Relaxed structures from a DFT study of the etch step (*O)3SiF + HF(g) → (*O)2SiF2 + *OH (HF breaking the Si-O back bond, with a neighbouring group of the surface as the proton's relay) on amorphous SiO2 with 4.1 OH per nm²

They can include metastable forms and reference structures, such as a clean host or a free molecule. Learned potentials proposed many of the starting structures, and made any amorphous part.

A slab (F2H12O59Si29), relaxed in r2SCAN+rVV10 with the first 34 atoms held:
102
Lattice="12.0481 0 0 -0.1842 12.0409 0 0 0 25" pbc="T T F"
H 6.495 8.504 6
H 1.397 2.37 6.221
H 5.891 4.253 6.189
H 11.44 11.547 6.235
O 0.269 11.591 6.618
O 0.771 2.226 6.933
O 8.161 3.645 7.092
H 10.633 4.226 7.212
Si 6.606 3.958 7.436
Si 6.571 8.685 7.449
Si 0.771 0.764 7.654
O 7.192 10.182 7.744
H 2.94 4.14 7.884
Si 9.444 3.98 8.027
O 5.941 2.668 8.148
O 7.549 7.546 8.092
O 5.076 8.57 8.086
O 2.237 0.405 8.21
O 6.488 5.182 8.481
O 9.145 0.083 8.704
O 11.695 0.874 8.784
O 9.067 5.368 8.81
O 3.884 10.753 8.875
O 9.703 2.679 8.951
Si 7.654 6.183 8.968
Si 7.948 10.878 9.001
Si 3.326 0.06 9.347
Si 10.2 1.178 9.301
Si 4.285 9.267 9.312
O 8.806 9.659 9.647
O 2.968 8.441 9.835
O 6.863 11.426 10.101
O 5.329 9.28 10.562
O 2.308 11.819 10.685
Si 3.003 4.297 9.33
O 2.996 5.893 9.457
O 4.473 1.165 9.662
Si 5.358 2.521 9.668
O 4.376 3.751 9.985
O 1.797 3.589 10.153
O 7.334 6.427 10.538
Si 2.844 7.02 10.575
O 6.516 2.638 10.821
O 10.324 1.084 10.903
Si 9.211 9.484 11.212
O 1.407 6.79 11.289
O 10.694 10.015 11.48
O 11.732 3.247 11.564
O 4.141 7.019 11.565
Si 1.302 3.309 11.675
O 9.007 7.976 11.73
Si 7.1 11.477 11.702
O 9.038 3.173 11.772
Si 10.447 2.346 11.922
Si 4.956 8.396 11.907
Si 7.603 2.444 12.008
Si 7.663 7.095 11.967
Si 2.019 0.288 12.143
O 7.91 0.863 12.076
O 8.2 10.38 12.102
O 1.975 1.922 12.218
O 0.332 11.816 12.367
O 6.405 7.998 12.491
O 1.691 4.574 12.64
O 5.852 11.254 12.703
Si 1.168 6.121 12.757
O 3.947 9.241 12.838
Si 11.446 10.584 12.795
O 7.956 6.056 13.166
O 0.273 9.331 13.303
O 2.772 11.619 13.265
O 10.681 1.805 13.412
O 11.704 6.148 13.35
O 7.159 2.779 13.546
O 1.954 7.172 13.73
O 10.384 11.207 13.877
Si 3.353 10.259 13.951
Si 5.939 11.218 14.349
Si 1.156 8.464 14.359
Si 10.318 0.666 14.495
H 8.031 10.425 14.525
Si 8.223 6.407 14.741
O 8.747 0.904 14.847
Si 7.385 1.766 14.808
O 6.199 0.695 14.871
Si 11.304 6.514 14.917
O 9.741 6.902 14.912
O 2.269 9.502 14.885
O 7.142 10.246 14.856
O 4.572 10.63 14.93
H 7.084 8.353 15.139
O 7.15 7.413 15.367
O 0.103 7.827 15.4
O 8.134 5.02 15.617
O 11.241 0.752 15.809
H 7.279 4.634 15.828
H 9.18 4.021 15.87
H 11.187 4.516 15.948
O 11.707 5.333 15.921
F 9.913 3.368 15.963
F 7.231 2.642 16.113
H 11.118 1.525 16.366

A slab (F2H12O59Si29), relaxed in r2SCAN+rVV10 with the first 34 atoms held:
102
Lattice="12.0481 0 0 -0.1842 12.0409 0 0 0 25" pbc="T T F"
H 6.495 8.504 6
H 1.397 2.37 6.221
H 5.891 4.253 6.189
H 11.44 11.547 6.235
O 0.269 11.591 6.618
O 0.771 2.226 6.933
O 8.161 3.645 7.092
H 10.633 4.226 7.212
Si 6.606 3.958 7.436
Si 6.571 8.685 7.449
Si 0.771 0.764 7.654
O 7.192 10.182 7.744
H 2.94 4.14 7.884
Si 9.444 3.98 8.027
O 5.941 2.668 8.148
O 7.549 7.546 8.092
O 5.076 8.57 8.086
O 2.237 0.405 8.21
O 6.488 5.182 8.481
O 9.145 0.083 8.704
O 11.695 0.874 8.784
O 9.067 5.368 8.81
O 3.884 10.753 8.875
O 9.703 2.679 8.951
Si 7.654 6.183 8.968
Si 7.948 10.878 9.001
Si 3.326 0.06 9.347
Si 10.2 1.178 9.301
Si 4.285 9.267 9.312
O 8.806 9.659 9.647
O 2.968 8.441 9.835
O 6.863 11.426 10.101
O 5.329 9.28 10.562
O 2.308 11.819 10.685
Si 3.008 4.295 9.331
O 2.996 5.891 9.462
O 4.474 1.165 9.663
Si 5.364 2.519 9.672
O 4.384 3.752 9.985
O 1.806 3.582 10.155
O 7.332 6.423 10.539
Si 2.843 7.02 10.577
O 6.521 2.636 10.83
O 10.329 1.08 10.9
Si 9.207 9.479 11.212
O 1.407 6.791 11.295
O 10.695 9.999 11.478
O 11.735 3.249 11.555
O 4.139 7.023 11.569
Si 1.303 3.305 11.674
O 9.004 7.972 11.728
Si 7.102 11.481 11.701
O 9.051 3.169 11.776
Si 10.457 2.34 11.921
Si 4.954 8.399 11.907
Si 7.615 2.442 12.015
Si 7.657 7.095 11.967
Si 2.014 0.282 12.143
O 7.925 0.861 12.072
O 8.197 10.377 12.101
O 1.967 1.914 12.221
O 0.332 11.795 12.365
O 6.405 8.006 12.486
O 1.691 4.569 12.64
O 5.85 11.276 12.703
Si 1.166 6.114 12.76
O 3.952 9.245 12.845
Si 11.45 10.56 12.791
O 7.938 6.072 13.181
O 0.282 9.311 13.302
O 2.764 11.615 13.269
O 10.722 1.769 13.392
O 11.701 6.149 13.351
O 7.194 2.772 13.559
O 1.96 7.156 13.738
O 10.389 11.17 13.885
Si 3.354 10.261 13.955
Si 5.94 11.244 14.349
Si 1.163 8.447 14.362
Si 10.351 0.652 14.482
H 8.028 10.453 14.492
Si 8.194 6.473 14.749
O 8.779 0.861 14.844
Si 7.439 1.766 14.824
O 7.148 10.268 14.842
O 6.231 0.712 14.888
Si 11.288 6.508 14.917
O 9.73 6.92 14.908
O 2.271 9.495 14.889
O 4.571 10.654 14.931
H 7.101 8.467 15.097
O 7.149 7.527 15.338
F 9.804 3.462 15.424
O 0.103 7.815 15.405
H 9.074 4.098 15.587
O 8.043 5.125 15.671
O 11.316 0.872 15.753
H 11.179 4.481 15.837
H 7.18 4.763 15.888
O 11.664 5.317 15.92
F 7.304 2.635 16.132
H 11.44 0.164 16.386

A slab (F2H12O59Si29), relaxed in r2SCAN+rVV10 with the first 34 atoms held:
102
Lattice="12.0481 0 0 -0.1842 12.0409 0 0 0 25" pbc="T T F"
H 6.495 8.504 6
H 1.397 2.37 6.221
H 5.891 4.253 6.189
H 11.44 11.547 6.235
O 0.269 11.591 6.618
O 0.771 2.226 6.933
O 8.161 3.645 7.092
H 10.633 4.226 7.212
Si 6.606 3.958 7.436
Si 6.571 8.685 7.449
Si 0.771 0.764 7.654
O 7.192 10.182 7.744
H 2.94 4.14 7.884
Si 9.444 3.98 8.027
O 5.941 2.668 8.148
O 7.549 7.546 8.092
O 5.076 8.57 8.086
O 2.237 0.405 8.21
O 6.488 5.182 8.481
O 9.145 0.083 8.704
O 11.695 0.874 8.784
O 9.067 5.368 8.81
O 3.884 10.753 8.875
O 9.703 2.679 8.951
Si 7.654 6.183 8.968
Si 7.948 10.878 9.001
Si 3.326 0.06 9.347
Si 10.2 1.178 9.301
Si 4.285 9.267 9.312
O 8.806 9.659 9.647
O 2.968 8.441 9.835
O 6.863 11.426 10.101
O 5.329 9.28 10.562
O 2.308 11.819 10.685
Si 3.009 4.295 9.331
O 2.999 5.891 9.462
O 4.471 1.165 9.661
Si 5.362 2.518 9.669
O 4.382 3.75 9.986
O 1.804 3.588 10.156
O 7.317 6.432 10.53
Si 2.848 7.021 10.575
O 6.521 2.627 10.819
O 10.333 1.086 10.903
Si 9.206 9.473 11.212
O 1.409 6.791 11.291
O 10.692 9.997 11.487
O 11.729 3.26 11.552
O 4.138 7.025 11.572
Si 1.297 3.305 11.672
O 9.004 7.963 11.718
Si 7.105 11.479 11.704
O 9.039 3.172 11.773
Si 10.449 2.35 11.921
Si 4.963 8.398 11.91
Si 7.606 2.439 12.01
Si 7.659 7.083 11.963
Si 2.015 0.281 12.144
O 7.93 0.86 12.073
O 8.194 10.369 12.101
O 1.959 1.915 12.22
O 0.336 11.79 12.37
O 6.409 7.996 12.495
O 1.688 4.568 12.645
O 5.861 11.273 12.716
Si 1.172 6.115 12.753
O 3.959 9.245 12.847
Si 11.432 10.575 12.802
O 7.947 6.022 13.133
O 0.244 9.314 13.336
O 2.772 11.618 13.266
O 10.708 1.813 13.408
O 11.705 6.133 13.353
O 7.146 2.77 13.54
O 1.953 7.163 13.734
O 10.368 11.212 13.869
Si 3.366 10.269 13.955
Si 1.166 8.461 14.363
Si 5.959 11.225 14.364
Si 10.347 0.675 14.5
H 8.022 10.349 14.489
Si 8.246 6.329 14.718
Si 7.407 1.793 14.822
O 9.702 7.067 14.779
O 6.246 0.693 14.907
O 8.79 0.97 14.872
Si 11.22 6.587 14.856
O 2.28 9.497 14.883
O 7.14 10.224 14.859
O 4.575 10.655 14.937
H 7.024 8.186 15.181
O 7.113 7.247 15.393
O 0.129 7.79 15.418
O 8.471 4.958 15.516
O 11.299 0.751 15.787
H 7.771 4.408 15.875
O 11.401 5.327 15.896
F 7.246 2.691 16.112
H 11.184 1.555 16.315
H 10.587 3.974 16.347
H 0.092 5.403 16.506
F 10.378 3.126 16.73

A slab (F2H12O59Si29), relaxed in r2SCAN+rVV10 with the first 34 atoms held:
102
Lattice="12.0481 0 0 -0.1842 12.0409 0 0 0 25" pbc="T T F"
H 6.495 8.504 6
H 1.397 2.37 6.221
H 5.891 4.253 6.189
H 11.44 11.547 6.235
O 0.269 11.591 6.618
O 0.771 2.226 6.933
O 8.161 3.645 7.092
H 10.633 4.226 7.212
Si 6.606 3.958 7.436
Si 6.571 8.685 7.449
Si 0.771 0.764 7.654
O 7.192 10.182 7.744
H 2.94 4.14 7.884
Si 9.444 3.98 8.027
O 5.941 2.668 8.148
O 7.549 7.546 8.092
O 5.076 8.57 8.086
O 2.237 0.405 8.21
O 6.488 5.182 8.481
O 9.145 0.083 8.704
O 11.695 0.874 8.784
O 9.067 5.368 8.81
O 3.884 10.753 8.875
O 9.703 2.679 8.951
Si 7.654 6.183 8.968
Si 7.948 10.878 9.001
Si 3.326 0.06 9.347
Si 10.2 1.178 9.301
Si 4.285 9.267 9.312
O 8.806 9.659 9.647
O 2.968 8.441 9.835
O 6.863 11.426 10.101
O 5.329 9.28 10.562
O 2.308 11.819 10.685
Si 2.954 4.269 9.353
O 2.973 5.867 9.491
Si 5.348 2.515 9.64
O 4.48 1.149 9.66
O 4.328 3.706 10.003
O 1.728 3.58 10.19
O 7.35 6.46 10.532
O 6.629 2.647 10.61
Si 2.859 7.02 10.588
O 10.254 1.019 10.904
Si 9.27 9.532 11.2
O 1.451 6.793 11.352
O 10.822 9.883 11.397
O 4.164 7.033 11.565
Si 1.29 3.251 11.732
Si 7.152 11.562 11.71
O 11.731 3.043 11.775
O 8.975 8.061 11.784
O 9.061 3.133 11.852
Si 4.976 8.407 11.913
Si 10.382 2.188 12.027
Si 7.525 2.579 11.959
Si 7.67 7.12 11.962
O 8.406 10.602 12.059
Si 2.063 0.278 12.155
O 7.687 0.999 12.22
O 2.051 1.902 12.246
O 0.369 11.786 12.326
O 6.416 8.001 12.509
O 1.672 4.533 12.671
Si 11.647 10.416 12.679
O 5.988 11.117 12.75
Si 1.213 6.091 12.802
O 4.003 9.243 12.887
O 7.95 6.004 13.098
O 0.619 9.233 13.074
O 6.78 3.323 13.182
H 6.925 4.28 13.192
O 2.814 11.616 13.28
O 11.738 6.188 13.355
O 10.406 1.486 13.478
O 2.054 7.063 13.82
O 10.65 10.861 13.89
Si 3.443 10.293 13.984
Si 1.308 8.433 14.319
Si 6.148 11.015 14.376
Si 10.72 0.317 14.544
H 8.032 9.815 14.466
Si 8.33 6.246 14.688
O 9.694 7.127 14.736
O 7.135 9.793 14.823
Si 11.242 6.666 14.857
O 2.373 9.494 14.919
O 4.669 10.731 14.94
O 6.891 0.354 15.007
O 0.042 0.743 15.287
O 8.706 4.821 15.347
O 0.116 7.947 15.3
H 6.948 7.906 15.297
H 8.106 4.072 15.412
O 7.125 6.968 15.462
O 9.484 0.226 15.59
O 11.443 5.497 15.946
H 0.35 0.237 16.041
H 10.695 4.895 16.036
Si 8.045 0.741 16.05
F 8.039 2.311 16.199
F 7.735 0.154 17.469

A slab (F2H12O59Si29), relaxed in r2SCAN+rVV10 with the first 34 atoms held:
102
Lattice="12.0481 0 0 -0.1842 12.0409 0 0 0 25" pbc="T T F"
H 6.495 8.504 6
H 1.397 2.37 6.221
H 5.891 4.253 6.189
H 11.44 11.547 6.235
O 0.269 11.591 6.618
O 0.771 2.226 6.933
O 8.161 3.645 7.092
H 10.633 4.226 7.212
Si 6.606 3.958 7.436
Si 6.571 8.685 7.449
Si 0.771 0.764 7.654
O 7.192 10.182 7.744
H 2.94 4.14 7.884
Si 9.444 3.98 8.027
O 5.941 2.668 8.148
O 7.549 7.546 8.092
O 5.076 8.57 8.086
O 2.237 0.405 8.21
O 6.488 5.182 8.481
O 9.145 0.083 8.704
O 11.695 0.874 8.784
O 9.067 5.368 8.81
O 3.884 10.753 8.875
O 9.703 2.679 8.951
Si 7.654 6.183 8.968
Si 7.948 10.878 9.001
Si 3.326 0.06 9.347
Si 10.2 1.178 9.301
Si 4.285 9.267 9.312
O 8.806 9.659 9.647
O 2.968 8.441 9.835
O 6.863 11.426 10.101
O 5.329 9.28 10.562
O 2.308 11.819 10.685
Si 2.953 4.265 9.351
O 2.969 5.864 9.49
Si 5.35 2.514 9.646
O 4.478 1.15 9.658
O 4.325 3.705 9.999
O 1.725 3.574 10.189
O 7.355 6.473 10.525
O 6.604 2.636 10.648
Si 2.865 7.019 10.584
O 10.263 1.035 10.905
Si 9.27 9.531 11.195
O 1.452 6.792 11.346
O 10.815 9.913 11.391
O 4.168 7.03 11.563
Si 1.287 3.241 11.727
Si 7.154 11.561 11.708
O 11.726 3.053 11.784
O 9.008 8.055 11.769
O 9.048 3.143 11.899
Si 4.993 8.397 11.912
Si 10.372 2.198 12.037
Si 7.512 2.569 11.992
Si 7.697 7.119 11.954
O 8.373 10.558 12.073
Si 2.065 0.27 12.157
O 7.764 0.981 12.18
O 2.046 1.894 12.251
O 0.375 11.778 12.338
O 6.438 7.998 12.5
O 1.684 4.522 12.67
Si 11.636 10.418 12.683
Si 1.214 6.077 12.783
O 5.972 11.172 12.754
O 4.024 9.229 12.897
O 8.037 6.031 13.075
O 0.584 9.213 13.081
O 6.698 3.242 13.191
O 2.811 11.597 13.28
O 11.739 6.138 13.352
O 10.425 1.49 13.486
O 2.036 7.043 13.823
H 7.199 3.651 13.918
O 10.642 10.863 13.896
Si 3.442 10.275 13.985
Si 1.282 8.414 14.316
H 7.965 9.801 14.262
Si 6.135 11.039 14.377
Si 10.717 0.32 14.551
Si 8.275 6.142 14.679
O 7.147 9.818 14.776
Si 11.289 6.547 14.884
O 9.717 6.854 14.934
O 2.357 9.473 14.909
O 4.659 10.732 14.947
O 6.881 0.359 15.055
O 8.234 4.575 15.106
O 0.044 0.731 15.304
O 0.094 7.896 15.296
H 7.056 7.92 15.338
O 7.135 6.963 15.458
O 9.488 0.237 15.601
O 11.551 5.337 15.927
H 0.368 0.168 16.01
H 8.301 4.278 16.015
H 0.374 4.945 16.004
Si 8.04 0.647 16.128
F 8.004 2.181 16.487
F 7.574 11.916 17.464

A slab (F2H12O59Si29), relaxed in r2SCAN+rVV10 with the first 34 atoms held:
102
Lattice="12.0481 0 0 -0.1842 12.0409 0 0 0 25" pbc="T T F"
H 6.495 8.504 6
H 1.397 2.37 6.221
H 5.891 4.253 6.189
H 11.44 11.547 6.235
O 0.269 11.591 6.618
O 0.771 2.226 6.933
O 8.161 3.645 7.092
H 10.633 4.226 7.212
Si 6.606 3.958 7.436
Si 6.571 8.685 7.449
Si 0.771 0.764 7.654
O 7.192 10.182 7.744
H 2.94 4.14 7.884
Si 9.444 3.98 8.027
O 5.941 2.668 8.148
O 7.549 7.546 8.092
O 5.076 8.57 8.086
O 2.237 0.405 8.21
O 6.488 5.182 8.481
O 9.145 0.083 8.704
O 11.695 0.874 8.784
O 9.067 5.368 8.81
O 3.884 10.753 8.875
O 9.703 2.679 8.951
Si 7.654 6.183 8.968
Si 7.948 10.878 9.001
Si 3.326 0.06 9.347
Si 10.2 1.178 9.301
Si 4.285 9.267 9.312
O 8.806 9.659 9.647
O 2.968 8.441 9.835
O 6.863 11.426 10.101
O 5.329 9.28 10.562
O 2.308 11.819 10.685
Si 2.951 4.267 9.352
O 2.985 5.866 9.496
Si 5.348 2.513 9.644
O 4.48 1.146 9.655
O 4.317 3.697 10.001
O 1.712 3.59 10.184
O 7.346 6.469 10.53
O 6.605 2.643 10.64
Si 2.867 7.021 10.586
O 10.257 1.04 10.904
Si 9.274 9.531 11.195
O 1.453 6.795 11.344
O 10.825 9.884 11.389
O 4.165 7.045 11.577
Si 1.274 3.253 11.722
Si 7.162 11.555 11.713
O 11.714 3.065 11.784
O 9.002 8.052 11.764
O 9.037 3.142 11.906
Si 4.984 8.414 11.917
Si 10.364 2.199 12.04
Si 7.501 2.567 11.99
Si 7.706 7.109 11.956
Si 2.04 0.282 12.142
O 8.397 10.577 12.055
O 7.742 0.982 12.186
O 2.031 1.904 12.237
O 0.349 11.789 12.288
O 6.44 8.004 12.515
O 1.684 4.528 12.667
Si 11.643 10.419 12.67
Si 1.218 6.083 12.783
O 5.989 11.139 12.759
O 4.046 9.249 12.927
O 8.031 6.036 13.095
O 0.617 9.23 13.064
O 6.677 3.246 13.18
O 11.743 6.146 13.35
O 2.767 11.602 13.27
O 10.418 1.486 13.486
O 2.041 7.05 13.823
H 7.193 3.621 13.916
O 10.683 10.869 13.902
H 6.926 8.966 13.99
Si 3.427 10.312 13.991
Si 1.292 8.43 14.309
Si 6.136 10.953 14.383
Si 10.791 0.329 14.544
Si 8.319 6.059 14.694
O 6.993 9.612 14.715
Si 11.322 6.543 14.892
O 2.363 9.482 14.916
O 4.619 10.846 14.938
O 8.312 4.471 15.043
O 9.741 6.791 14.963
O 7.041 0.16 15.104
O 0.163 0.761 15.199
O 0.098 7.914 15.284
O 7.176 6.811 15.543
O 9.646 0.269 15.686
H 7.223 7.764 15.687
H 0.507 0.242 15.929
H 8.366 4.141 15.943
O 11.64 5.346 15.934
H 0.495 5.06 16.079
Si 8.159 0.545 16.181
F 7.99 2.076 16.525
F 7.736 11.8 17.519

A slab (F2H12O59Si29), relaxed in r2SCAN+rVV10 with the first 34 atoms held:
102
Lattice="12.0481 0 0 -0.1842 12.0409 0 0 0 25" pbc="T T F"
H 6.495 8.504 6
H 1.397 2.37 6.221
H 5.891 4.253 6.189
H 11.44 11.547 6.235
O 0.269 11.591 6.618
O 0.771 2.226 6.933
O 8.161 3.645 7.092
H 10.633 4.226 7.212
Si 6.606 3.958 7.436
Si 6.571 8.685 7.449
Si 0.771 0.764 7.654
O 7.192 10.182 7.744
H 2.94 4.14 7.884
Si 9.444 3.98 8.027
O 5.941 2.668 8.148
O 7.549 7.546 8.092
O 5.076 8.57 8.086
O 2.237 0.405 8.21
O 6.488 5.182 8.481
O 9.145 0.083 8.704
O 11.695 0.874 8.784
O 9.067 5.368 8.81
O 3.884 10.753 8.875
O 9.703 2.679 8.951
Si 7.654 6.183 8.968
Si 7.948 10.878 9.001
Si 3.326 0.06 9.347
Si 10.2 1.178 9.301
Si 4.285 9.267 9.312
O 8.806 9.659 9.647
O 2.968 8.441 9.835
O 6.863 11.426 10.101
O 5.329 9.28 10.562
O 2.308 11.819 10.685
Si 2.948 4.271 9.351
O 2.976 5.868 9.491
Si 5.345 2.519 9.647
O 4.483 1.15 9.661
O 4.318 3.706 10
O 1.719 3.581 10.189
O 7.342 6.438 10.536
Si 2.87 7.021 10.589
O 6.576 2.672 10.697
O 10.272 1.038 10.903
Si 9.261 9.497 11.198
O 1.457 6.786 11.348
O 10.81 9.874 11.397
O 4.171 7.036 11.569
Si 1.279 3.248 11.727
O 9.008 8.006 11.729
Si 7.146 11.509 11.71
O 11.717 3.069 11.789
O 9.043 3.135 11.896
Si 4.985 8.413 11.917
Si 10.379 2.192 12.04
Si 7.54 2.512 11.982
Si 7.675 7.115 11.963
Si 2.043 0.267 12.148
O 8.355 10.513 12.067
O 7.802 0.936 12.156
O 2.024 1.892 12.244
O 0.358 11.758 12.305
O 6.44 8.045 12.482
O 1.684 4.52 12.675
Si 11.644 10.386 12.674
O 5.925 11.209 12.733
Si 1.227 6.08 12.792
O 3.998 9.244 12.883
O 0.607 9.192 13.076
O 7.948 6.082 13.161
O 6.816 3.053 13.328
O 2.782 11.606 13.278
O 11.753 6.15 13.361
O 10.423 1.48 13.486
O 2.066 7.039 13.819
O 10.682 10.836 13.904
Si 3.429 10.288 13.978
Si 1.314 8.407 14.319
Si 6.014 11.367 14.372
Si 10.735 0.291 14.537
Si 8.22 6.492 14.729
O 6.287 0.886 14.777
Si 6.691 2.432 14.803
Si 11.229 6.645 14.841
O 9.717 7.147 14.778
O 2.364 9.479 14.916
O 4.623 10.779 14.934
O 7.22 10.497 14.993
H 7.216 8.49 15.122
H 8.051 10.963 15.218
O 0.057 0.755 15.278
O 7.154 7.542 15.308
O 0.147 7.884 15.318
O 9.479 0.118 15.565
F 8.076 2.47 15.584
F 5.643 3.237 15.63
O 8.134 5.132 15.595
H 9.057 0.935 15.86
O 11.237 5.408 15.899
H 0.405 0.196 15.976
H 8.95 4.818 15.992
H -0.007 4.906 16.044

A slab (F2H12O59Si29), relaxed in r2SCAN+rVV10 with the first 34 atoms held:
102
Lattice="12.0481 0 0 -0.1842 12.0409 0 0 0 25" pbc="T T F"
H 6.495 8.504 6
H 1.397 2.37 6.221
H 5.891 4.253 6.189
H 11.44 11.547 6.236
O 0.269 11.59 6.618
O 0.771 2.226 6.933
O 8.161 3.645 7.092
H 10.634 4.226 7.212
Si 6.606 3.958 7.436
Si 6.571 8.685 7.449
Si 0.771 0.764 7.654
O 7.192 10.182 7.744
H 2.94 4.14 7.884
Si 9.444 3.98 8.027
O 5.941 2.668 8.148
O 7.549 7.546 8.092
O 5.076 8.57 8.086
O 2.237 0.405 8.21
O 6.488 5.182 8.481
O 9.145 0.083 8.704
O 11.695 0.874 8.784
O 9.067 5.368 8.81
O 3.884 10.753 8.875
O 9.703 2.679 8.951
Si 7.654 6.183 8.968
Si 7.948 10.878 9
Si 3.326 0.06 9.346
Si 10.2 1.178 9.301
Si 4.285 9.267 9.312
O 8.806 9.659 9.647
O 2.968 8.441 9.835
O 6.863 11.426 10.101
O 5.329 9.28 10.562
O 2.308 11.819 10.685
Si 2.951 4.265 9.352
O 2.964 5.864 9.492
Si 5.349 2.516 9.646
O 4.478 1.15 9.658
O 4.323 3.705 9.999
O 1.724 3.573 10.189
O 7.357 6.474 10.525
O 6.604 2.64 10.648
Si 2.864 7.019 10.586
O 10.263 1.034 10.905
Si 9.273 9.533 11.194
O 1.452 6.795 11.351
O 10.82 9.91 11.388
O 4.168 7.03 11.564
Si 1.286 3.242 11.728
Si 7.157 11.56 11.707
O 11.726 3.052 11.787
O 9.008 8.058 11.771
O 9.048 3.141 11.902
Si 4.994 8.396 11.911
Si 10.372 2.196 12.038
Si 7.511 2.571 11.991
Si 7.699 7.121 11.954
O 8.382 10.566 12.07
Si 2.068 0.271 12.157
O 7.758 0.982 12.181
O 2.047 1.895 12.251
O 0.378 11.778 12.341
O 6.438 7.997 12.501
O 1.685 4.523 12.669
Si 11.639 10.417 12.681
Si 1.215 6.077 12.788
O 5.979 11.162 12.756
O 4.024 9.229 12.896
O 8.04 6.031 13.073
O 0.589 9.213 13.079
O 6.697 3.246 13.189
O 2.817 11.599 13.278
O 11.74 6.142 13.357
O 10.423 1.484 13.486
O 2.039 7.043 13.828
H 7.201 3.651 13.917
O 10.643 10.858 13.894
Si 3.446 10.277 13.983
Si 1.287 8.418 14.316
H 7.991 9.81 14.313
Si 6.142 11.033 14.378
Si 10.721 0.315 14.55
Si 8.279 6.136 14.676
O 7.15 9.811 14.788
Si 11.294 6.553 14.889
O 9.72 6.849 14.933
O 2.361 9.476 14.909
O 4.665 10.73 14.947
O 6.891 0.355 15.05
O 8.245 4.568 15.101
O 0.049 0.724 15.3
O 0.098 7.903 15.298
H 7.051 7.907 15.336
O 7.137 6.951 15.46
O 9.495 0.229 15.604
O 11.564 5.35 15.938
H 0.352 0.185 16.033
H 8.31 4.27 16.01
Si 8.046 0.644 16.127
H 0.414 5.073 16.126
F 8.012 2.178 16.484
F 7.574 11.914 17.463
